Relaxed structures: AuIn2 with Cu on 1 of 7 Au sites and Sb on 6 of 14 In sites

The cell and atoms relaxed within their starting symmetry. The learned potential PET-MAD chose the sites of any additives.

The crystal (Au6CuIn8Sb6), relaxed in r2SCAN:
21
Lattice="8.1866 -0.106 -0.1737 -1.4682 8.0683 -0.1603 -1.5108 -1.7795 7.9053" pbc="T T T"
In 1.234 7.12 0.072
In 6.78 5.265 0.615
Au 1.301 4.391 0.939
Sb 4.039 3.409 1.261
In 1.327 1.592 1.906
Au 4.014 0.617 2.181
Sb 6.758 -0.539 2.389
In 2.614 5.922 2.904
Cu 5.326 4.933 3.084
Sb -0.269 4.038 3.437
In 5.403 2.209 4.066
Au -0.045 1.222 4.465
Sb 2.623 0.254 4.692
In -1.58 6.489 5.201
Sb 3.925 4.579 5.489
Au 1.107 5.584 5.469
In 1.217 2.899 6.385
Au 3.917 1.849 6.665
Sb -1.553 0.964 6.923
In 3.928 -0.959 7.604
Au -2.969 6.278 7.709
